Relaxed surfaces of MoO3 (P21/c)

Miller indices refer to the conventional cell with roughly a = 7.2 Å, b = 7.6 Å, c = 10.5 Å, beta = 132.1°. A slab's termination, or an adsorbate's site, needn't be the most stable one. Unless it was free, the lattice is the bulk crystal's, which may come from another functional.

A (001) slab (16 Mo and 48 O atoms), relaxed in r2SCAN+U:
64
Lattice="7.1971 0 0 0 7.606 0 0 0 30.2785" pbc="T T F"
O 5.394 3.849 7.091
O 2.294 7.307 7.078
Mo 5.646 4.061 8.725
Mo 2.066 7.313 8.729
O 0.211 0.179 8.779
O 0.311 3.633 8.8
O 5.821 5.812 8.908
O 2.255 1.83 9.03
O 1.868 5.602 9.142
O 5.501 1.971 9.264
O 3.808 3.995 9.302
O 3.911 7.422 9.267
Mo 5.7 0.241 9.526
Mo 2.029 3.506 9.519
O 1.813 0.003 11.13
O 5.935 4.076 11.124
O 5.958 0.044 11.201
O 1.777 3.463 11.205
Mo 5.695 4.108 12.821
Mo 2.076 7.34 12.801
O 3.883 0.283 12.909
O 3.898 3.525 12.884
O 2.345 5.617 12.906
O 5.987 1.993 13.114
O 5.401 5.794 13.181
O 1.84 1.816 13.39
O 0.307 4.087 13.39
O 0.282 7.327 13.407
Mo 5.685 0.31 13.477
Mo 2.107 3.537 13.497
O 5.439 3.804 15.111
O 2.383 7.311 15.105
O 5.442 0.295 15.173
O 2.386 3.802 15.168
Mo 5.718 4.069 16.782
Mo 2.14 7.296 16.801
O 0.345 0.279 16.872
O 0.32 3.519 16.889
O 5.985 5.79 16.889
O 2.423 1.812 17.098
O 1.838 5.613 17.165
O 5.48 1.989 17.372
O 3.926 4.081 17.394
O 3.941 7.323 17.37
Mo 5.749 0.266 17.477
Mo 2.13 3.498 17.458
O 6.048 4.143 19.074
O 1.867 7.562 19.078
O 6.012 7.603 19.149
O 1.889 3.53 19.154
Mo 5.795 4.1 20.76
Mo 2.125 7.365 20.753
O 3.913 0.184 21.012
O 4.017 3.611 20.977
O 2.323 5.635 21.015
O 5.957 2.004 21.137
O 5.57 5.776 21.249
O 2.004 1.794 21.371
Mo 5.759 0.293 21.549
O 0.316 3.973 21.478
O 0.416 7.427 21.499
Mo 2.178 3.545 21.554
O 5.531 0.299 23.2
O 2.43 3.757 23.188

A (001) slab (16 Mo and 48 O atoms), relaxed in r2SCAN+U with the first 32 atoms held:
64
Lattice="7.1971 0 0 0 7.606 0 0 0 28.63" pbc="T T F"
O 1.745 0.114 11.211
O 5.922 4.21 11.199
O 1.746 3.396 11.262
O 5.923 7.492 11.25
O 2.306 5.622 12.847
O 3.864 0.274 12.924
O 3.881 3.525 12.887
Mo 5.656 4.129 12.897
Mo 2.07 7.346 12.861
O 5.983 1.984 13.019
O 0.284 4.077 13.446
O 5.361 5.787 13.351
Mo 5.689 0.326 13.473
O 1.842 1.819 13.523
Mo 2.078 3.543 13.508
O 0.267 7.328 13.482
O 5.422 3.689 15.12
O 2.402 7.199 15.107
O 5.423 0.407 15.171
O 2.403 3.917 15.159
O 0.361 0.278 16.796
O 0.344 3.529 16.832
Mo 5.747 4.063 16.77
O 5.983 5.787 16.756
Mo 2.136 7.28 16.806
O 2.463 1.819 16.927
O 1.841 5.622 17.26
Mo 5.755 0.26 17.417
O 5.519 1.984 17.431
Mo 2.169 3.477 17.381
O 3.944 4.081 17.391
O 3.961 7.332 17.355
O 2.214 7.481 7.183
O 5.229 3.734 7.334
O 5.362 0.313 7.63
O 1.974 4.938 7.961
Mo 2.028 0.136 8.814
O 2.508 1.978 8.883
Mo 5.625 4.032 8.93
O 0.244 3.46 9.014
O 5.889 5.755 9.032
O 0.291 0.37 9.092
O 1.643 5.661 9.052
Mo 5.452 0.313 9.32
O 5.296 2.056 9.649
Mo 2.045 3.579 9.568
O 3.755 4.177 9.63
O 3.687 7.283 9.63
O 6.176 4.464 19.035
O 1.876 7.458 19.047
O 6.004 0.037 19.173
O 1.947 3.311 19.193
O 4.013 4.204 20.71
Mo 5.821 4.367 20.7
Mo 2.08 7.4 20.756
Mo 5.8 0.466 21.046
O 3.698 0.401 21.098
O 5.632 2.218 21.065
Mo 2.145 3.81 21.094
O 0.665 0.644 21.424
O 0.233 3.865 21.407
O 2.019 5.728 21.437
O 5.843 6.137 21.383
O 2.493 2.744 22.325

A (010) slab (16 Mo and 48 O atoms), relaxed in r2SCAN+U:
64
Lattice="7.1971 0 0 -0.1569 7.8174 0 0 0 29.9564" pbc="T T F"
O 1.641 1.677 6.989
O 1.797 5.911 7.002
Mo 1.665 5.623 8.64
Mo 1.733 1.698 8.65
O 3.663 2.069 8.772
O 1.646 3.877 8.755
O 6.924 5.859 8.76
O 7.046 1.958 9.022
O 5.327 0.074 9.1
O 3.565 5.762 9.062
O 1.67 7.806 9.063
Mo 5.289 6.22 9.533
Mo 5.298 2.236 9.605
O 5.364 3.964 9.71
O 1.476 5.765 10.943
O 1.923 2.193 10.973
O 5.136 1.715 11.236
O 5.462 6.259 11.243
O 2.09 0.016 12.633
Mo 1.707 6.122 12.623
Mo 1.757 2.239 12.689
O 7.16 1.659 12.849
O 3.505 5.604 12.815
O 1.467 3.916 13.023
O 5.599 3.877 12.97
O 3.559 2.192 13.238
O -0.088 6.117 13.233
Mo 5.372 1.67 13.445
Mo 5.32 5.54 13.359
O 4.975 7.78 13.51
O 1.606 1.625 14.886
O 1.932 6.023 14.86
O 5.609 2.114 15.096
O 5.126 5.534 15.071
O 1.455 3.871 16.446
Mo 1.695 5.579 16.511
Mo 1.8 1.632 16.598
O 3.589 2.208 16.724
O -0.118 6.101 16.719
O 5.144 0.007 16.933
O 1.922 7.786 16.986
O -0.015 1.695 17.142
O 3.483 5.567 17.107
Mo 5.384 2.213 17.333
O 5.61 3.925 17.323
Mo 5.277 6.148 17.268
O 1.941 2.35 18.713
O 1.459 5.624 18.72
O 5.153 1.856 19.013
O 5.443 6.101 18.984
O 1.844 0.055 20.246
Mo 1.769 2.311 20.423
Mo 1.621 6.145 20.351
O 0.045 1.853 20.894
O 5.347 3.897 20.893
O 1.65 3.983 20.856
O 3.369 5.867 20.934
O 3.403 1.95 21.197
O -0.014 5.978 21.185
O 5.166 7.785 21.201
Mo 5.342 1.714 21.317
Mo 5.254 5.607 21.306
O 5.474 2.002 22.954
O 5.161 5.586 22.968

A (100) slab (16 Mo and 48 O atoms), relaxed in r2SCAN+U with the first 28 atoms held:
64
Lattice="7.606 0 0 0 10.5203 0 0 0 28.4072" pbc="T T F"
Mo 0.326 0.869 11.734
Mo 3.477 6.129 11.734
O 3.689 2.271 12.638
O 0.114 7.531 12.638
O 0.407 2.309 12.673
O 3.396 7.569 12.673
O 7.332 4.91 13.048
O 4.077 10.17 13.048
O 4.081 4.948 13.06
O 7.328 10.208 13.06
Mo 4.063 3.28 13.984
Mo 7.346 8.54 13.984
O 5.787 3.112 14.15
O 5.622 8.372 14.15
O 1.984 3.924 14.257
O 1.819 9.184 14.257
Mo 0.26 3.755 14.423
Mo 3.543 9.016 14.423
O 0.278 2.087 15.347
O 3.525 7.347 15.347
O 3.529 2.126 15.359
O 0.274 7.386 15.359
O 4.21 4.727 15.734
O 7.199 9.987 15.734
O 7.492 4.765 15.769
O 3.917 10.025 15.769
Mo 7.28 0.907 16.673
Mo 4.129 6.167 16.673
O 3.756 8.433 7.586
O 0.398 8.775 7.685
Mo 4.099 8.297 9.214
O 5.857 8.212 9.265
Mo 0.371 8.648 9.348
O 2.101 8.708 9.755
O 3.625 6.612 9.895
O 0.231 6.84 9.981
O 3.679 1.991 10.062
O 7.505 10.262 10.13
O 4.258 9.911 10.231
O 7.275 4.163 10.398
Mo 4.201 0.903 11.23
Mo 7.273 5.598 11.262
O 5.929 1.315 11.361
O 5.561 6.058 11.355
O 2.005 0.53 11.494
O 1.857 5.518 11.595
O 5.749 6.778 16.812
O 5.601 1.246 16.913
O 1.677 0.46 17.046
O 2.045 6.238 17.052
Mo 0.333 6.697 17.146
Mo 3.405 0.873 17.177
O 0.331 8.133 18.009
O 3.348 2.385 18.176
O 0.101 2.033 18.277
O 3.927 10.305 18.345
O 7.375 5.456 18.426
O 3.981 5.684 18.512
O 5.505 3.587 18.652
Mo 7.235 3.648 19.059
O 1.749 4.084 19.142
Mo 3.507 3.998 19.194
O 7.208 3.521 20.723
O 3.85 3.862 20.821
